Relaxed structures from a DFT study of MeSH adsorbed on hydroxylated monoclinic HfO2(-111), with 2.3 terminal OH and 2.3 bridging OH per nm²

They can include metastable forms and reference structures, such as a clean host or a free molecule. Learned potentials proposed many of the starting structures, and made any amorphous part.

A slab (CH16Hf36O78S), relaxed in r2SCAN+rVV10 with the first 45 atoms held:
132
Lattice="11.8704 0 0 -4.9449 11.0328 0 0 0 32" pbc="T T F"
H 5.751 0.775 5.004
H 0.148 4.439 5
H 6.411 8.122 5.001
O 6.536 0.742 5.556
O 0.933 4.409 5.553
O 7.196 8.091 5.554
H 7.313 2.317 5.789
H 1.708 5.995 5.787
H -3.897 9.674 5.787
O 7.827 3.063 6.194
O 2.221 6.74 6.193
O -3.384 10.418 6.194
O 10.59 0.437 6.717
O 4.985 4.115 6.717
O -0.62 7.793 6.717
O 4.18 0.523 6.891
O -1.425 4.201 6.891
O 4.84 7.878 6.891
O 1.743 1.992 7.309
Hf 9.5 2.307 7.263
O 8.008 5.67 7.308
Hf 3.895 5.984 7.263
O 2.403 9.348 7.307
Hf -1.71 9.662 7.263
Hf 6.26 0.164 7.485
O 8.253 0.694 7.528
Hf 3.756 2.563 7.468
Hf 0.655 3.841 7.484
O 2.648 4.372 7.528
Hf -1.849 6.241 7.467
Hf 6.92 7.519 7.484
O -2.957 8.05 7.527
Hf 4.416 9.918 7.467
Hf 0.508 0.409 7.787
Hf 6.774 4.087 7.787
Hf 1.168 7.764 7.787
O 5.817 2.115 8.188
O 0.213 5.793 8.187
O 6.478 9.47 8.187
O -0.555 2.245 8.378
O 5.71 5.923 8.378
O 0.104 9.6 8.378
O 8.502 3.201 8.729
O 2.897 6.879 8.728
O -2.708 10.556 8.728
O 3.697 2.768 9.434
O -1.907 6.45 9.441
O 4.362 10.12 9.434
O 6.612 0.147 9.781
O 1.005 3.832 9.792
O 7.281 7.503 9.797
O 0.206 0.296 9.941
O 6.47 3.979 9.939
O 0.866 7.654 9.941
Hf 5.489 1.976 10.294
Hf -0.129 5.667 10.318
Hf 6.159 9.328 10.297
Hf -0.267 2.279 10.541
Hf 6.001 5.958 10.545
Hf 0.392 9.631 10.543
O 4.223 0.414 10.614
O -1.385 4.089 10.617
O 4.885 7.77 10.612
O 9.626 1.68 10.674
O 4.018 5.36 10.675
Hf 2.908 7.173 10.748
O -1.582 9.036 10.685
Hf 8.509 3.493 10.751
Hf -2.7 10.847 10.751
Hf 8.363 0.118 10.979
Hf 2.753 3.797 10.982
Hf -2.83 7.463 11.018
O 2.432 9.152 11.35
O 1.77 1.796 11.35
O 8.033 5.471 11.365
O 7.231 1.945 11.497
O 1.631 5.631 11.518
O -3.97 9.301 11.518
O 4.546 3.009 11.846
O 5.211 10.359 11.847
O -1.058 6.665 11.886
O -0.275 2.541 12.572
O 5.977 6.216 12.576
O 0.386 9.903 12.57
O 8.792 3.501 12.906
O 3.204 7.208 12.914
O -2.413 10.895 12.917
O 2.418 3.661 13.085
O -3.178 7.333 13.124
O 3.088 11.018 13.079
Hf 1.469 1.683 13.504
Hf 7.727 5.35 13.509
Hf 2.132 9.044 13.497
O 5.592 1.402 13.736
O 6.251 8.751 13.75
Hf 7.586 1.926 13.797
Hf 4.489 3.216 13.807
O -0.006 5.071 13.799
Hf 1.981 5.615 13.779
Hf -3.623 9.29 13.809
Hf 5.151 10.568 13.81
Hf -1.127 6.898 13.921
O 0.238 0.099 14.004
Hf -1.271 3.46 14.028
O 6.499 3.772 14.006
Hf 5.005 7.149 14.037
O 0.914 7.462 13.99
Hf -0.603 10.835 14.023
O 9.661 1.567 14.411
O 4.041 5.25 14.409
O -1.552 8.966 14.407
O 3.26 1.672 14.575
O 9.498 5.277 14.556
O 3.916 9.021 14.578
O 0.411 2.699 15.104
O 6.674 6.388 15.101
O 1.083 10.087 15.088
H 0.935 3.432 15.504
H 7.192 7.137 15.499
H 1.599 10.843 15.48
O 7.301 1.334 15.728
O 7.961 8.687 15.735
O 1.722 5.053 15.759
H 8.094 1.294 16.268
H 2.535 5.01 16.27
H -3.12 8.615 16.278
H 0.179 5.749 16.471
H 1.101 8.111 16.635
S -0.825 6.657 16.699
C 0.275 7.956 17.323
H -0.304 8.875 17.379
H 0.627 7.684 18.316

A slab (CH16Hf36O78S), relaxed in r2SCAN+rVV10 with the first 45 atoms held:
132
Lattice="11.8704 0 0 -4.9449 11.0328 0 0 0 32" pbc="T T F"
H 5.751 0.775 5.004
H 0.148 4.439 5
H 6.411 8.122 5.001
O 6.536 0.742 5.556
O 0.933 4.409 5.553
O 7.196 8.091 5.554
H 7.313 2.317 5.789
H 1.708 5.995 5.787
H -3.897 9.674 5.787
O 7.827 3.063 6.194
O 2.221 6.74 6.193
O -3.384 10.418 6.194
O 10.59 0.437 6.717
O 4.985 4.115 6.717
O -0.62 7.793 6.717
O 4.18 0.523 6.891
O -1.425 4.201 6.891
O 4.84 7.878 6.891
O 1.743 1.992 7.309
Hf 9.5 2.307 7.263
O 8.008 5.67 7.308
Hf 3.895 5.984 7.263
O 2.403 9.348 7.307
Hf -1.71 9.662 7.263
Hf 6.26 0.164 7.485
O 8.253 0.694 7.528
Hf 3.756 2.563 7.468
Hf 0.655 3.841 7.484
O 2.648 4.372 7.528
Hf -1.849 6.241 7.467
Hf 6.92 7.519 7.484
O -2.957 8.05 7.527
Hf 4.416 9.918 7.467
Hf 0.508 0.409 7.787
Hf 6.774 4.087 7.787
Hf 1.168 7.764 7.787
O 5.817 2.115 8.188
O 0.213 5.793 8.187
O 6.478 9.47 8.187
O -0.555 2.245 8.378
O 5.71 5.923 8.378
O 0.104 9.6 8.378
O 8.502 3.201 8.729
O 2.897 6.879 8.728
O -2.708 10.556 8.728
O 3.7 2.766 9.436
O -1.908 6.438 9.433
O 4.356 10.119 9.433
O 6.614 0.149 9.789
O 1.007 3.826 9.793
O 7.272 7.501 9.785
O 0.204 0.303 9.941
O 6.471 3.976 9.938
O 0.864 7.652 9.937
Hf 5.492 1.978 10.296
Hf -0.112 5.652 10.294
Hf 6.151 9.332 10.292
Hf 5.995 5.952 10.544
Hf 0.392 9.63 10.546
O 4.228 0.413 10.62
Hf -0.27 2.28 10.576
O -1.38 4.09 10.622
O 4.884 7.766 10.619
O 9.624 1.68 10.684
O 4.018 5.357 10.674
O -1.584 9.037 10.671
Hf -2.7 10.854 10.749
Hf 8.518 3.494 10.754
Hf 2.905 7.169 10.752
Hf 8.36 0.115 10.984
Hf 2.754 3.795 10.988
Hf -2.849 7.478 10.976
O 1.776 1.797 11.352
O 8.034 5.469 11.354
O 2.428 9.142 11.354
O 7.241 1.955 11.509
O 1.627 5.628 11.513
O -3.975 9.311 11.495
O 4.556 3.007 11.849
O -1.05 6.685 11.84
O 5.206 10.355 11.839
O -0.279 2.534 12.607
O 5.977 6.201 12.577
O 0.378 9.882 12.578
O 8.815 3.534 12.948
O 3.196 7.194 12.925
O -2.404 10.872 12.916
O 2.432 3.663 13.085
O -3.184 7.35 13.061
O 3.068 10.996 13.076
Hf 1.464 1.677 13.503
Hf 7.731 5.363 13.499
Hf 2.132 9.032 13.51
O 6.259 8.731 13.735
O 5.606 1.391 13.751
Hf 7.603 1.921 13.792
Hf 4.499 3.207 13.811
O -0.018 5.07 13.786
Hf 1.981 5.599 13.812
Hf -1.111 6.906 13.797
Hf -3.622 9.281 13.796
Hf 5.155 10.555 13.799
O 0.244 0.081 14.003
O 6.514 3.77 14.017
Hf 5.003 7.139 14.038
O 0.905 7.449 14.01
Hf -0.599 10.825 14.033
Hf -1.274 3.484 14.124
O 9.664 1.518 14.35
O 4.053 5.243 14.424
O -1.549 8.927 14.414
O 3.274 1.659 14.564
O -2.359 5.401 14.552
O 3.923 9.011 14.576
O 0.495 2.694 15.09
O 6.685 6.389 15.105
O 1.079 10.07 15.103
H 1.007 3.444 15.49
H 7.199 7.154 15.483
H 1.594 10.818 15.499
O 7.348 1.371 15.747
O 7.967 8.672 15.727
O 1.704 5.022 15.76
H 8.171 1.224 16.223
H 2.518 4.984 16.27
H -3.102 8.642 16.256
H 8.651 5.277 16.809
S 10.126 3.362 16.883
H 7.802 3.732 17.017
H -0.801 4.278 17.181
C 8.658 4.328 17.336
H 8.629 4.462 18.415

A slab (CH16Hf36O78S), relaxed in r2SCAN+rVV10 with the first 45 atoms held:
132
Lattice="11.8704 0 0 -4.9449 11.0328 0 0 0 32" pbc="T T F"
H 5.751 0.775 5.004
H 0.148 4.439 5
H 6.411 8.122 5.001
O 6.536 0.742 5.556
O 0.933 4.409 5.553
O 7.196 8.091 5.554
H 7.313 2.317 5.789
H 1.708 5.995 5.787
H -3.897 9.674 5.787
O 7.827 3.063 6.194
O 2.221 6.74 6.193
O -3.384 10.418 6.194
O 10.59 0.437 6.717
O 4.985 4.115 6.717
O -0.62 7.793 6.717
O 4.18 0.523 6.891
O -1.425 4.201 6.891
O 4.84 7.878 6.891
O 1.743 1.992 7.309
Hf 9.5 2.307 7.263
O 8.008 5.67 7.308
Hf 3.895 5.984 7.263
O 2.403 9.348 7.307
Hf -1.71 9.662 7.263
Hf 6.26 0.164 7.485
O 8.253 0.694 7.528
Hf 3.756 2.563 7.468
Hf 0.655 3.841 7.484
O 2.648 4.372 7.528
Hf -1.849 6.241 7.467
Hf 6.92 7.519 7.484
O -2.957 8.05 7.527
Hf 4.416 9.918 7.467
Hf 0.508 0.409 7.787
Hf 6.774 4.087 7.787
Hf 1.168 7.764 7.787
O 5.817 2.115 8.188
O 0.213 5.793 8.187
O 6.478 9.47 8.187
O -0.555 2.245 8.378
O 5.71 5.923 8.378
O 0.104 9.6 8.378
O 8.502 3.201 8.729
O 2.897 6.879 8.728
O -2.708 10.556 8.728
O 3.698 2.77 9.434
O -1.906 6.451 9.44
O 4.363 10.122 9.434
O 6.614 0.147 9.782
O 1.006 3.832 9.792
O 7.281 7.504 9.796
O 0.207 0.297 9.941
O 6.469 3.978 9.938
O 0.866 7.655 9.942
Hf 5.49 1.976 10.294
Hf -0.128 5.665 10.316
Hf 6.158 9.329 10.297
Hf -0.267 2.279 10.541
Hf 6 5.958 10.543
Hf 0.394 9.633 10.546
O 4.222 0.414 10.609
O -1.385 4.087 10.616
O 4.885 7.77 10.609
O 9.627 1.679 10.677
O 4.018 5.361 10.677
Hf 2.908 7.175 10.748
O -1.581 9.037 10.691
Hf 8.508 3.491 10.751
Hf -2.698 10.85 10.751
Hf 8.362 0.117 10.982
Hf 2.754 3.796 10.982
Hf -2.83 7.464 11.015
O 1.77 1.798 11.35
O 8.03 5.468 11.36
O 2.434 9.152 11.353
O 7.231 1.945 11.499
O 1.631 5.631 11.516
O -3.969 9.303 11.517
O 4.545 3.005 11.847
O 5.213 10.357 11.85
O -1.062 6.656 11.883
O -0.272 2.544 12.574
O 5.978 6.222 12.575
O 0.396 9.921 12.57
O 8.794 3.502 12.907
O 3.208 7.209 12.915
O -2.412 10.904 12.915
O 2.419 3.663 13.088
O -3.185 7.33 13.116
O 3.092 11.02 13.084
Hf 1.473 1.685 13.505
Hf 7.725 5.351 13.502
Hf 2.131 9.045 13.506
O 5.596 1.403 13.747
Hf 7.588 1.926 13.805
Hf 4.493 3.215 13.808
O -0.004 5.072 13.809
Hf 1.985 5.62 13.773
O 6.256 8.753 13.759
Hf -3.617 9.292 13.801
Hf 5.155 10.569 13.812
Hf -1.132 6.891 13.915
O 0.241 0.103 14.006
Hf -1.27 3.464 14.026
O 6.502 3.774 14.008
Hf 5.008 7.151 14.039
O 0.91 7.461 13.971
Hf -0.601 10.833 14.029
O 9.668 1.572 14.416
O 4.049 5.249 14.405
O -1.55 8.962 14.367
O 3.261 1.674 14.577
O 9.491 5.286 14.554
O 3.92 9.022 14.576
O 0.415 2.71 15.113
O 6.68 6.389 15.104
O 1.072 10.068 15.098
H 0.937 3.442 15.509
H 7.202 7.141 15.493
H 1.587 10.813 15.506
O 7.311 1.34 15.735
O -3.874 8.683 15.732
O 1.749 5.123 15.774
H 2.589 5.069 16.241
H 8.107 1.29 16.271
H -3.072 8.649 16.261
H 0.585 6.312 16.469
S -0.634 6.907 16.691
H -0.985 4.537 16.986
H 9.398 5.48 17.231
C -1.405 5.439 17.432
H -1.22 5.431 18.504

A slab (CH16Hf36O78S), relaxed in r2SCAN+rVV10 with the first 45 atoms held:
132
Lattice="11.8704 0 0 -4.9449 11.0328 0 0 0 32" pbc="T T F"
H 5.751 0.775 5.004
H 0.148 4.439 5
H 6.411 8.122 5.001
O 6.536 0.742 5.556
O 0.933 4.409 5.553
O 7.196 8.091 5.554
H 7.313 2.317 5.789
H 1.708 5.995 5.787
H -3.897 9.674 5.787
O 7.827 3.063 6.194
O 2.221 6.74 6.193
O -3.384 10.418 6.194
O 10.59 0.437 6.717
O 4.985 4.115 6.717
O -0.62 7.793 6.717
O 4.18 0.523 6.891
O -1.425 4.201 6.891
O 4.84 7.878 6.891
O 1.743 1.992 7.309
Hf 9.5 2.307 7.263
O 8.008 5.67 7.308
Hf 3.895 5.984 7.263
O 2.403 9.348 7.307
Hf -1.71 9.662 7.263
Hf 6.26 0.164 7.485
O 8.253 0.694 7.528
Hf 3.756 2.563 7.468
Hf 0.655 3.841 7.484
O 2.648 4.372 7.528
Hf -1.849 6.241 7.467
Hf 6.92 7.519 7.484
O -2.957 8.05 7.527
Hf 4.416 9.918 7.467
Hf 0.508 0.409 7.787
Hf 6.774 4.087 7.787
Hf 1.168 7.764 7.787
O 5.817 2.115 8.188
O 0.213 5.793 8.187
O 6.478 9.47 8.187
O -0.555 2.245 8.378
O 5.71 5.923 8.378
O 0.104 9.6 8.378
O 8.502 3.201 8.729
O 2.897 6.879 8.728
O -2.708 10.556 8.728
O 3.699 2.77 9.437
O -1.906 6.443 9.434
O 4.358 10.123 9.435
O 6.612 0.15 9.787
O 1.01 3.824 9.789
O 7.274 7.502 9.785
O 0.205 0.299 9.939
O 6.471 3.977 9.939
O 0.866 7.655 9.939
Hf 5.488 1.979 10.299
Hf -0.112 5.653 10.297
Hf 6.15 9.332 10.296
Hf -0.267 2.277 10.547
Hf 5.999 5.955 10.546
Hf 0.393 9.633 10.545
O 4.224 0.413 10.618
O -1.379 4.09 10.619
O 4.884 7.769 10.618
O 9.625 1.682 10.677
O 4.023 5.36 10.683
O -1.584 9.035 10.677
Hf 8.512 3.494 10.752
Hf 2.905 7.172 10.752
Hf -2.7 10.848 10.751
Hf 8.36 0.119 10.987
Hf 2.757 3.797 10.995
Hf -2.849 7.472 10.986
O 1.769 1.793 11.358
O 8.04 5.469 11.356
O 2.43 9.152 11.356
O 7.235 1.952 11.507
O 1.633 5.628 11.502
O -3.975 9.303 11.502
O -1.054 6.682 11.848
O 5.21 10.364 11.848
O 4.55 3.003 11.856
O -0.283 2.532 12.58
O 6.003 6.229 12.573
O 0.383 9.895 12.576
O 8.805 3.526 12.925
O 3.192 7.211 12.923
O -2.412 10.869 12.915
O 2.419 3.653 13.095
O -3.178 7.335 13.085
O 3.085 11.018 13.087
Hf 1.468 1.675 13.508
Hf 7.74 5.359 13.509
Hf 2.13 9.039 13.512
O -0.006 5.068 13.747
O 6.256 8.748 13.738
O 5.598 1.394 13.76
Hf 7.593 1.93 13.808
Hf 4.492 3.208 13.824
Hf 1.992 5.605 13.82
Hf -1.107 6.888 13.812
Hf -3.62 9.279 13.803
Hf 5.155 10.568 13.812
O 0.242 0.092 14.011
Hf -1.256 3.469 14.041
O 6.511 3.777 14.011
Hf 5.001 7.151 14.025
O 0.901 7.454 13.999
Hf -0.603 10.819 14.035
O 9.664 1.569 14.41
O 4.077 5.248 14.352
O -1.547 8.923 14.408
O 3.254 1.638 14.559
O -2.341 5.341 14.575
O 3.924 9.024 14.571
O 0.426 2.717 15.105
O 6.678 6.393 15.109
O 1.077 10.07 15.103
H 0.941 3.452 15.519
H 7.196 7.152 15.498
H 1.589 10.815 15.509
O 7.308 1.371 15.747
O 1.738 5.061 15.746
O 7.96 8.673 15.727
H 8.1 1.325 16.289
H -3.13 8.63 16.285
H 3.766 3.25 16.353
H 2.482 5.146 16.358
H 5.556 3.009 16.562
H 5.566 5.487 16.761
C 4.621 3.322 17.032
S 4.764 4.993 17.725
H 4.424 2.633 17.852
